Relaxed structures from a DFT study of the reaction Cl* + H* → HCl(g) (recombinative desorption) at neighbouring atoms of two dimers in one row (Ge-Cl and Ge-H) on otherwise H-covered Si(001)-2×1, with its top two layers of Ge

They can include metastable forms and reference structures, such as a clean host or a free molecule. Learned potentials proposed many of the starting structures, and made any amorphous part.

A slab (ClGe32H47Si80), relaxed in r2SCAN+rVV10 with the first 64 atoms held:
160
Lattice="15.3748 0 0 0 15.3748 0 0 0 25" pbc="T T F"
H 1.922 0.789 6
H 5.766 0.789 6
H 9.609 0.789 6
H 13.453 0.789 6
H 1.922 3.055 6
H 5.766 3.055 6
H 9.609 3.055 6
H 13.453 3.055 6
H 1.922 4.633 6
H 5.766 4.633 6
H 9.609 4.633 6
H 13.453 4.633 6
H 1.922 6.899 6
H 5.766 6.899 6
H 9.609 6.899 6
H 13.453 6.899 6
H 1.922 8.476 6
H 5.766 8.476 6
H 9.609 8.476 6
H 13.453 8.476 6
H 1.922 10.742 6
H 5.766 10.742 6
H 9.609 10.742 6
H 13.453 10.742 6
H 1.922 12.32 6
H 5.766 12.32 6
H 9.609 12.32 6
H 13.453 12.32 6
H 1.922 14.586 6
H 5.766 14.586 6
H 9.609 14.586 6
H 13.453 14.586 6
Si 1.922 1.922 6.968
Si 5.766 1.922 6.968
Si 9.609 1.922 6.968
Si 13.453 1.922 6.968
Si 1.922 5.766 6.968
Si 5.766 5.766 6.968
Si 9.609 5.766 6.968
Si 13.453 5.766 6.968
Si 1.922 9.609 6.968
Si 5.766 9.609 6.968
Si 9.609 9.609 6.968
Si 13.453 9.609 6.968
Si 1.922 13.453 6.968
Si 5.766 13.453 6.968
Si 9.609 13.453 6.968
Si 13.453 13.453 6.968
Si 0 1.922 8.327
Si 3.844 1.922 8.327
Si 7.687 1.922 8.327
Si 11.531 1.922 8.327
Si 0 5.766 8.327
Si 3.844 5.766 8.327
Si 7.687 5.766 8.327
Si 11.531 5.766 8.327
Si 0 9.609 8.327
Si 3.844 9.609 8.327
Si 7.687 9.609 8.327
Si 11.531 9.609 8.327
Si 0 13.453 8.327
Si 3.844 13.453 8.327
Si 7.687 13.453 8.327
Si 11.531 13.453 8.327
Si 3.87 0 9.685
Si 7.662 0 9.685
Si 11.557 0 9.685
Si 15.349 0 9.685
Si 3.867 3.843 9.682
Si 7.662 3.844 9.684
Si 11.558 3.843 9.684
Si 15.35 3.844 9.684
Si 3.868 7.687 9.684
Si 7.662 7.687 9.684
Si 11.557 7.687 9.685
Si 15.35 7.687 9.684
Si 3.867 11.532 9.682
Si 7.662 11.531 9.684
Si 11.558 11.531 9.684
Si 15.35 11.531 9.684
Si 1.922 0 10.976
Si 9.609 0 10.976
Si 1.922 3.844 10.976
Si 9.611 3.843 10.974
Si 1.922 7.687 10.976
Si 9.609 7.688 10.976
Si 1.922 11.531 10.976
Si 9.611 11.532 10.974
Si 5.766 0 11.113
Si 13.453 0 11.113
Si 5.763 3.841 11.108
Si 13.454 3.843 11.111
Si 5.765 7.687 11.11
Si 13.454 7.688 11.113
Si 5.763 11.534 11.108
Si 13.455 11.532 11.111
Si 1.922 1.922 12.29
Si 9.609 1.922 12.292
Si 1.923 5.766 12.291
Si 9.614 5.765 12.29
Si 1.923 9.609 12.291
Si 9.613 9.61 12.291
Si 1.922 13.453 12.291
Si 9.61 13.452 12.291
Si 5.765 1.922 12.502
Si 13.454 1.922 12.502
Si 5.756 5.762 12.495
Si 13.458 5.764 12.5
Si 5.755 9.613 12.494
Si 13.458 9.612 12.501
Si 5.765 13.453 12.502
Si 13.454 13.453 12.502
Ge 0.085 1.922 13.802
Ge 3.759 1.922 13.802
Ge 7.771 1.924 13.803
Ge 11.447 1.923 13.802
Ge 7.761 5.738 13.788
Ge 0.086 5.766 13.802
Ge 3.758 5.767 13.806
Ge 11.454 5.76 13.803
Ge 0.086 9.609 13.803
Ge 3.758 9.609 13.805
Ge 7.76 9.638 13.789
Ge 11.453 9.615 13.804
Ge 0.085 13.453 13.803
Ge 3.76 13.453 13.803
Ge 7.772 13.452 13.802
Ge 11.447 13.453 13.803
Ge 0.685 0.001 15.125
Ge 3.16 0.001 15.126
Ge 8.371 0 15.124
Ge 10.846 0.001 15.125
Ge 0.685 3.844 15.125
Ge 3.16 3.844 15.127
Ge 8.373 3.839 15.137
Ge 10.848 3.842 15.13
Ge 0.689 7.687 15.125
Ge 3.164 7.688 15.131
Ge 8.396 7.688 15.053
Ge 10.877 7.688 15.127
Ge 0.686 11.531 15.126
Ge 3.161 11.531 15.126
Ge 8.373 11.537 15.136
Ge 10.847 11.533 15.13
H 0.087 0.001 16.539
H 3.758 0.002 16.54
H 7.773 -0.001 16.538
H 11.443 0.002 16.539
H 0.084 3.843 16.538
H 3.758 3.843 16.541
H 7.768 3.849 16.545
H 11.448 3.845 16.542
H 0.085 7.688 16.537
H 3.761 7.69 16.543
H 0.087 11.531 16.539
H 3.759 11.532 16.54
H 7.767 11.53 16.544
H 11.446 11.532 16.543
H 11.421 7.688 16.561
Cl 7.521 7.686 17.061

A slab (Ge32H46Si80), relaxed in r2SCAN+rVV10 with the first 64 atoms held:
158
Lattice="15.3748 0 0 0 15.3748 0 0 0 25" pbc="T T F"
H 1.922 0.789 6
H 5.766 0.789 6
H 9.609 0.789 6
H 13.453 0.789 6
H 1.922 3.055 6
H 5.766 3.055 6
H 9.609 3.055 6
H 13.453 3.055 6
H 1.922 4.633 6
H 5.766 4.633 6
H 9.609 4.633 6
H 13.453 4.633 6
H 1.922 6.899 6
H 5.766 6.899 6
H 9.609 6.899 6
H 13.453 6.899 6
H 1.922 8.476 6
H 5.766 8.476 6
H 9.609 8.476 6
H 13.453 8.476 6
H 1.922 10.742 6
H 5.766 10.742 6
H 9.609 10.742 6
H 13.453 10.742 6
H 1.922 12.32 6
H 5.766 12.32 6
H 9.609 12.32 6
H 13.453 12.32 6
H 1.922 14.586 6
H 5.766 14.586 6
H 9.609 14.586 6
H 13.453 14.586 6
Si 1.922 1.922 6.968
Si 5.766 1.922 6.968
Si 9.609 1.922 6.968
Si 13.453 1.922 6.968
Si 1.922 5.766 6.968
Si 5.766 5.766 6.968
Si 9.609 5.766 6.968
Si 13.453 5.766 6.968
Si 1.922 9.609 6.968
Si 5.766 9.609 6.968
Si 9.609 9.609 6.968
Si 13.453 9.609 6.968
Si 1.922 13.453 6.968
Si 5.766 13.453 6.968
Si 9.609 13.453 6.968
Si 13.453 13.453 6.968
Si 0 1.922 8.327
Si 3.844 1.922 8.327
Si 7.687 1.922 8.327
Si 11.531 1.922 8.327
Si 0 5.766 8.327
Si 3.844 5.766 8.327
Si 7.687 5.766 8.327
Si 11.531 5.766 8.327
Si 0 9.609 8.327
Si 3.844 9.609 8.327
Si 7.687 9.609 8.327
Si 11.531 9.609 8.327
Si 0 13.453 8.327
Si 3.844 13.453 8.327
Si 7.687 13.453 8.327
Si 11.531 13.453 8.327
Si 3.864 0.002 9.677
Si 7.66 0 9.68
Si 11.564 -0.001 9.68
Si 15.354 0.001 9.68
Si 3.874 3.844 9.687
Si 7.663 3.843 9.686
Si 11.554 3.844 9.687
Si 15.349 3.844 9.684
Si 3.864 7.685 9.68
Si 7.655 7.69 9.689
Si 11.545 7.695 9.697
Si 15.347 7.686 9.682
Si 3.871 11.528 9.683
Si 7.666 11.529 9.685
Si 11.561 11.528 9.685
Si 15.352 11.53 9.683
Si 1.923 0.002 10.975
Si 9.611 0.021 10.963
Si 1.923 3.845 10.973
Si 9.607 3.861 10.98
Si 1.919 7.682 10.973
Si 9.59 7.694 11.001
Si 1.925 11.528 10.975
Si 9.613 11.522 10.981
Si 5.758 0.01 11.096
Si 13.462 0.006 11.105
Si 5.771 3.849 11.119
Si 13.453 3.848 11.111
Si 5.753 7.667 11.107
Si 13.455 7.679 11.11
Si 5.771 11.517 11.109
Si 13.458 11.523 11.112
Si 1.924 1.923 12.289
Si 9.611 1.932 12.288
Si 1.925 5.763 12.292
Si 9.595 5.772 12.311
Si 1.925 9.604 12.286
Si 9.627 9.631 12.349
Si 1.928 13.452 12.286
Si 9.644 13.461 12.262
Si 5.768 1.919 12.499
Si 13.457 1.925 12.499
Si 5.799 5.761 12.523
Si 13.443 5.765 12.509
Si 5.763 9.589 12.491
Si 13.467 9.596 12.499
Si 5.741 13.456 12.465
Si 13.48 13.457 12.483
Ge 7.749 13.491 13.745
Ge 0.087 1.924 13.801
Ge 3.762 1.925 13.8
Ge 7.774 1.921 13.8
Ge 11.451 1.939 13.797
Ge 0.083 5.764 13.799
Ge 3.771 5.763 13.793
Ge 11.438 5.792 13.808
Ge 11.49 9.523 13.835
Ge 0.093 9.601 13.802
Ge 3.761 9.596 13.796
Ge 0.096 13.452 13.801
Ge 3.761 13.454 13.802
Ge 11.482 13.474 13.781
Ge 7.791 5.856 13.853
Ge 7.712 9.334 13.865
Ge 8.496 11.427 14.679
Ge 0.689 0.002 15.123
Ge 3.164 0.003 15.123
Ge 10.873 0.006 15.117
Ge 0.688 3.845 15.124
Ge 3.163 3.848 15.123
Ge 8.356 3.863 15.105
Ge 10.834 3.857 15.118
Ge 0.691 7.68 15.127
Ge 3.166 7.677 15.125
Ge 0.695 11.526 15.119
Ge 3.171 11.523 15.116
Ge 10.942 11.515 15.068
Ge 8.402 15.37 15.119
Ge 10.746 7.658 15.185
Ge 8.213 7.611 15.563
H 0.09 3.84 16.538
H 3.761 3.841 16.537
H 7.784 3.819 16.532
H 11.44 3.839 16.53
H 0.091 7.687 16.54
H 3.768 7.688 16.537
H 11.547 7.666 16.503
H 0.103 11.53 16.536
H 3.767 11.529 16.531
H 7.783 15.312 16.523
H 0.092 15.369 16.537
H 3.762 15.372 16.537
H 11.458 15.361 16.536
H 11.295 11.569 16.559

A slab (Ge32H48Si80), relaxed in r2SCAN+rVV10 with the first 64 atoms held:
160
Lattice="15.3748 0 0 0 15.3748 0 0 0 25" pbc="T T F"
H 1.922 0.789 6
H 5.766 0.789 6
H 9.609 0.789 6
H 13.453 0.789 6
H 1.922 3.055 6
H 5.766 3.055 6
H 9.609 3.055 6
H 13.453 3.055 6
H 1.922 4.633 6
H 5.766 4.633 6
H 9.609 4.633 6
H 13.453 4.633 6
H 1.922 6.899 6
H 5.766 6.899 6
H 9.609 6.899 6
H 13.453 6.899 6
H 1.922 8.476 6
H 5.766 8.476 6
H 9.609 8.476 6
H 13.453 8.476 6
H 1.922 10.742 6
H 5.766 10.742 6
H 9.609 10.742 6
H 13.453 10.742 6
H 1.922 12.32 6
H 5.766 12.32 6
H 9.609 12.32 6
H 13.453 12.32 6
H 1.922 14.586 6
H 5.766 14.586 6
H 9.609 14.586 6
H 13.453 14.586 6
Si 1.922 1.922 6.968
Si 5.766 1.922 6.968
Si 9.609 1.922 6.968
Si 13.453 1.922 6.968
Si 1.922 5.766 6.968
Si 5.766 5.766 6.968
Si 9.609 5.766 6.968
Si 13.453 5.766 6.968
Si 1.922 9.609 6.968
Si 5.766 9.609 6.968
Si 9.609 9.609 6.968
Si 13.453 9.609 6.968
Si 1.922 13.453 6.968
Si 5.766 13.453 6.968
Si 9.609 13.453 6.968
Si 13.453 13.453 6.968
Si 0 1.922 8.327
Si 3.844 1.922 8.327
Si 7.687 1.922 8.327
Si 11.531 1.922 8.327
Si 0 5.766 8.327
Si 3.844 5.766 8.327
Si 7.687 5.766 8.327
Si 11.531 5.766 8.327
Si 0 9.609 8.327
Si 3.844 9.609 8.327
Si 7.687 9.609 8.327
Si 11.531 9.609 8.327
Si 0 13.453 8.327
Si 3.844 13.453 8.327
Si 7.687 13.453 8.327
Si 11.531 13.453 8.327
Si 3.869 0 9.684
Si 7.662 0 9.684
Si 11.557 0 9.684
Si 15.349 0 9.684
Si 3.869 3.844 9.684
Si 7.662 3.844 9.684
Si 11.557 3.844 9.684
Si 15.349 3.844 9.684
Si 3.869 7.687 9.684
Si 7.662 7.687 9.684
Si 11.557 7.687 9.684
Si 15.349 7.687 9.684
Si 3.869 11.531 9.684
Si 7.662 11.531 9.684
Si 11.557 11.531 9.684
Si 15.349 11.531 9.684
Si 1.922 0 10.975
Si 9.609 0 10.975
Si 1.922 3.844 10.975
Si 9.609 3.844 10.975
Si 1.922 7.687 10.975
Si 9.609 7.687 10.975
Si 1.922 11.531 10.975
Si 9.609 11.531 10.975
Si 5.766 0 11.111
Si 13.453 0 11.111
Si 5.766 3.844 11.111
Si 13.453 3.844 11.111
Si 5.766 7.687 11.111
Si 13.453 7.687 11.111
Si 5.766 11.531 11.111
Si 13.453 11.531 11.111
Si 1.922 1.922 12.29
Si 9.609 1.922 12.29
Si 1.922 5.766 12.29
Si 9.609 5.766 12.289
Si 1.922 9.609 12.29
Si 9.609 9.609 12.29
Si 1.922 13.453 12.29
Si 9.609 13.453 12.29
Si 5.766 1.922 12.501
Si 13.453 1.922 12.501
Si 5.766 5.765 12.501
Si 13.453 5.766 12.501
Si 5.766 9.609 12.501
Si 13.453 9.609 12.501
Si 5.766 13.453 12.501
Si 13.453 13.453 12.501
Ge 0.084 1.922 13.801
Ge 3.76 1.922 13.801
Ge 7.771 1.922 13.801
Ge 11.447 1.922 13.801
Ge 0.084 5.765 13.801
Ge 3.76 5.766 13.801
Ge 7.772 5.765 13.8
Ge 11.447 5.766 13.801
Ge 0.084 9.609 13.801
Ge 3.76 9.609 13.801
Ge 7.771 9.609 13.801
Ge 11.447 9.609 13.801
Ge 0.084 13.453 13.801
Ge 3.76 13.453 13.801
Ge 7.771 13.453 13.801
Ge 11.447 13.453 13.801
Ge 0.684 0 15.124
Ge 3.159 0 15.124
Ge 8.372 0 15.124
Ge 10.847 0 15.124
Ge 0.684 3.844 15.124
Ge 3.159 3.844 15.124
Ge 8.372 3.844 15.124
Ge 10.847 3.844 15.124
Ge 0.684 7.687 15.124
Ge 3.16 7.688 15.124
Ge 8.371 7.687 15.123
Ge 10.846 7.687 15.124
Ge 0.684 11.531 15.124
Ge 3.159 11.531 15.124
Ge 8.372 11.531 15.124
Ge 10.847 11.531 15.124
H 0.087 0 16.539
H 3.757 0.001 16.538
H 7.774 -0.001 16.539
H 11.444 0 16.539
H 0.087 3.843 16.538
H 3.757 3.844 16.539
H 7.774 3.844 16.538
H 11.444 3.844 16.538
H 0.087 7.687 16.539
H 3.757 7.688 16.539
H 7.774 7.687 16.538
H 11.443 7.687 16.539
H 0.087 11.53 16.538
H 3.757 11.532 16.538
H 7.774 11.53 16.539
H 11.444 11.532 16.538

A slab (Ge32H46Si80), relaxed in r2SCAN+rVV10 with the first 64 atoms held:
158
Lattice="15.3748 0 0 0 15.3748 0 0 0 25" pbc="T T F"
H 1.922 0.789 6
H 5.766 0.789 6
H 9.609 0.789 6
H 13.453 0.789 6
H 1.922 3.055 6
H 5.766 3.055 6
H 9.609 3.055 6
H 13.453 3.055 6
H 1.922 4.633 6
H 5.766 4.633 6
H 9.609 4.633 6
H 13.453 4.633 6
H 1.922 6.899 6
H 5.766 6.899 6
H 9.609 6.899 6
H 13.453 6.899 6
H 1.922 8.476 6
H 5.766 8.476 6
H 9.609 8.476 6
H 13.453 8.476 6
H 1.922 10.742 6
H 5.766 10.742 6
H 9.609 10.742 6
H 13.453 10.742 6
H 1.922 12.32 6
H 5.766 12.32 6
H 9.609 12.32 6
H 13.453 12.32 6
H 1.922 14.586 6
H 5.766 14.586 6
H 9.609 14.586 6
H 13.453 14.586 6
Si 1.922 1.922 6.968
Si 5.766 1.922 6.968
Si 9.609 1.922 6.968
Si 13.453 1.922 6.968
Si 1.922 5.766 6.968
Si 5.766 5.766 6.968
Si 9.609 5.766 6.968
Si 13.453 5.766 6.968
Si 1.922 9.609 6.968
Si 5.766 9.609 6.968
Si 9.609 9.609 6.968
Si 13.453 9.609 6.968
Si 1.922 13.453 6.968
Si 5.766 13.453 6.968
Si 9.609 13.453 6.968
Si 13.453 13.453 6.968
Si 0 1.922 8.327
Si 3.844 1.922 8.327
Si 7.687 1.922 8.327
Si 11.531 1.922 8.327
Si 0 5.766 8.327
Si 3.844 5.766 8.327
Si 7.687 5.766 8.327
Si 11.531 5.766 8.327
Si 0 9.609 8.327
Si 3.844 9.609 8.327
Si 7.687 9.609 8.327
Si 11.531 9.609 8.327
Si 0 13.453 8.327
Si 3.844 13.453 8.327
Si 7.687 13.453 8.327
Si 11.531 13.453 8.327
Si 3.869 0 9.682
Si 7.662 0 9.683
Si 11.559 0 9.682
Si 15.351 0.001 9.682
Si 3.868 3.843 9.682
Si 7.662 3.844 9.683
Si 11.558 3.844 9.683
Si 15.351 3.843 9.683
Si 3.869 7.687 9.683
Si 7.663 7.689 9.687
Si 11.554 7.689 9.689
Si 15.35 7.687 9.683
Si 3.868 11.531 9.683
Si 7.662 11.53 9.686
Si 11.553 11.529 9.689
Si 15.349 11.532 9.683
Si 1.923 0 10.975
Si 9.61 0 10.972
Si 1.922 3.843 10.974
Si 9.61 3.844 10.973
Si 1.922 7.687 10.974
Si 9.605 7.693 10.988
Si 1.922 11.532 10.974
Si 9.604 11.526 10.988
Si 5.765 0.002 11.108
Si 13.456 0.002 11.108
Si 5.764 3.841 11.107
Si 13.456 3.842 11.108
Si 5.764 7.686 11.11
Si 13.455 7.686 11.111
Si 5.764 11.532 11.11
Si 13.455 11.532 11.111
Si 1.923 1.922 12.289
Si 9.611 1.922 12.285
Si 1.923 5.765 12.289
Si 9.616 5.767 12.29
Si 1.924 9.609 12.288
Si 9.625 9.609 12.323
Si 1.923 13.453 12.289
Si 9.616 13.452 12.29
Si 5.766 1.922 12.499
Si 13.455 1.922 12.5
Si 5.763 5.763 12.495
Si 13.458 5.762 12.497
Si 5.76 9.609 12.497
Si 13.463 9.609 12.498
Si 5.764 13.455 12.496
Si 13.458 13.456 12.497
Ge 0.085 1.922 13.801
Ge 3.761 1.922 13.8
Ge 7.773 1.921 13.795
Ge 11.448 1.922 13.797
Ge 0.086 5.765 13.801
Ge 3.761 5.764 13.8
Ge 7.765 5.763 13.794
Ge 11.456 5.76 13.798
Ge 0.09 9.609 13.801
Ge 3.759 9.61 13.8
Ge 7.747 9.61 13.822
Ge 11.476 9.61 13.819
Ge 0.086 13.453 13.8
Ge 3.761 13.454 13.8
Ge 7.765 13.453 13.795
Ge 11.456 13.459 13.798
Ge 0.686 0 15.124
Ge 3.161 0.001 15.124
Ge 8.37 0 15.116
Ge 10.844 0.002 15.123
Ge 0.686 3.843 15.124
Ge 3.161 3.843 15.124
Ge 8.37 3.842 15.116
Ge 10.844 3.842 15.122
Ge 0.688 7.687 15.123
Ge 3.163 7.687 15.123
Ge 8.367 7.68 15.137
Ge 10.864 7.681 15.124
Ge 0.687 11.532 15.123
Ge 3.163 11.532 15.123
Ge 8.367 11.539 15.141
Ge 10.863 11.538 15.125
H 0.088 -0.001 16.538
H 3.759 0.001 16.538
H 7.772 0.002 16.53
H 11.442 0.003 16.537
H 0.089 3.843 16.538
H 3.759 3.843 16.538
H 7.772 3.84 16.53
H 11.442 3.842 16.537
H 0.09 7.687 16.537
H 3.762 7.688 16.536
H 11.467 7.668 16.536
H 0.09 11.53 16.538
H 3.759 11.532 16.537
H 11.469 11.551 16.536

A slab (Ge32H46Si80), relaxed in r2SCAN+rVV10 with the first 64 atoms held:
158
Lattice="15.3748 0 0 0 15.3748 0 0 0 25" pbc="T T F"
H 1.922 0.789 6
H 5.766 0.789 6
H 9.609 0.789 6
H 13.453 0.789 6
H 1.922 3.055 6
H 5.766 3.055 6
H 9.609 3.055 6
H 13.453 3.055 6
H 1.922 4.633 6
H 5.766 4.633 6
H 9.609 4.633 6
H 13.453 4.633 6
H 1.922 6.899 6
H 5.766 6.899 6
H 9.609 6.899 6
H 13.453 6.899 6
H 1.922 8.476 6
H 5.766 8.476 6
H 9.609 8.476 6
H 13.453 8.476 6
H 1.922 10.742 6
H 5.766 10.742 6
H 9.609 10.742 6
H 13.453 10.742 6
H 1.922 12.32 6
H 5.766 12.32 6
H 9.609 12.32 6
H 13.453 12.32 6
H 1.922 14.586 6
H 5.766 14.586 6
H 9.609 14.586 6
H 13.453 14.586 6
Si 1.922 1.922 6.968
Si 5.766 1.922 6.968
Si 9.609 1.922 6.968
Si 13.453 1.922 6.968
Si 1.922 5.766 6.968
Si 5.766 5.766 6.968
Si 9.609 5.766 6.968
Si 13.453 5.766 6.968
Si 1.922 9.609 6.968
Si 5.766 9.609 6.968
Si 9.609 9.609 6.968
Si 13.453 9.609 6.968
Si 1.922 13.453 6.968
Si 5.766 13.453 6.968
Si 9.609 13.453 6.968
Si 13.453 13.453 6.968
Si 0 1.922 8.327
Si 3.844 1.922 8.327
Si 7.687 1.922 8.327
Si 11.531 1.922 8.327
Si 0 5.766 8.327
Si 3.844 5.766 8.327
Si 7.687 5.766 8.327
Si 11.531 5.766 8.327
Si 0 9.609 8.327
Si 3.844 9.609 8.327
Si 7.687 9.609 8.327
Si 11.531 9.609 8.327
Si 0 13.453 8.327
Si 3.844 13.453 8.327
Si 7.687 13.453 8.327
Si 11.531 13.453 8.327
Si 3.875 0 9.688
Si 7.663 0 9.686
Si 11.554 0 9.687
Si 15.349 0 9.684
Si 3.864 3.842 9.677
Si 7.66 3.843 9.679
Si 11.564 3.843 9.679
Si 15.354 3.842 9.68
Si 3.871 7.69 9.683
Si 7.666 7.689 9.685
Si 11.559 7.691 9.686
Si 15.351 7.688 9.683
Si 3.864 11.534 9.68
Si 7.656 11.528 9.689
Si 11.544 11.523 9.697
Si 15.347 11.533 9.682
Si 1.923 -0.001 10.973
Si 1.923 3.842 10.975
Si 9.612 3.823 10.962
Si 1.924 7.691 10.975
Si 9.612 7.695 10.983
Si 1.918 11.536 10.972
Si 9.59 11.519 11.003
Si 9.607 15.356 10.981
Si 5.758 3.835 11.096
Si 13.461 3.837 11.105
Si 5.771 7.701 11.109
Si 13.457 7.695 11.112
Si 13.454 11.539 11.109
Si 5.753 11.551 11.106
Si 5.772 15.369 11.12
Si 13.453 15.37 11.111
Si 1.924 1.921 12.288
Si 9.611 1.912 12.288
Si 1.928 5.766 12.286
Si 9.641 5.755 12.263
Si 1.923 9.614 12.286
Si 9.595 13.443 12.311
Si 1.925 13.455 12.291
Si 9.62 9.584 12.355
Si 5.768 1.926 12.499
Si 13.456 1.919 12.498
Si 5.742 5.762 12.465
Si 13.478 5.762 12.483
Si 5.762 9.63 12.491
Si 13.464 9.623 12.499
Si 5.801 13.457 12.523
Si 13.442 13.453 12.509
Ge 7.749 5.732 13.745
Ge 0.087 1.92 13.8
Ge 3.762 1.92 13.799
Ge 7.774 1.926 13.801
Ge 11.45 1.906 13.797
Ge 11.48 5.746 13.782
Ge 0.095 5.766 13.8
Ge 3.761 5.765 13.801
Ge 0.091 9.618 13.801
Ge 3.76 9.623 13.795
Ge 11.487 9.695 13.837
Ge 11.437 13.425 13.81
Ge 0.082 13.454 13.797
Ge 3.772 13.455 13.792
Ge 7.706 9.887 13.872
Ge 7.792 13.36 13.855
Ge 8.495 7.796 14.68
Ge 0.688 3.842 15.122
Ge 3.163 3.841 15.122
Ge 10.873 3.839 15.117
Ge 8.402 3.852 15.121
Ge 0.693 7.693 15.118
Ge 3.17 7.696 15.115
Ge 10.94 7.704 15.069
Ge 0.69 11.538 15.126
Ge 3.165 11.542 15.124
Ge 0.688 15.373 15.123
Ge 3.163 15.371 15.121
Ge 8.356 15.356 15.103
Ge 10.834 15.362 15.117
Ge 10.745 11.56 15.187
Ge 8.212 11.609 15.572
H 0.09 0.003 16.537
H 3.761 0.003 16.535
H 7.785 0.024 16.53
H 11.439 0.007 16.529
H 0.091 3.848 16.536
H 3.761 3.847 16.536
H 7.784 3.909 16.524
H 11.458 3.858 16.536
H 0.101 7.687 16.535
H 3.765 7.692 16.53
H 0.09 11.531 16.539
H 3.766 11.531 16.536
H 11.547 11.553 16.505
H 11.287 7.649 16.562
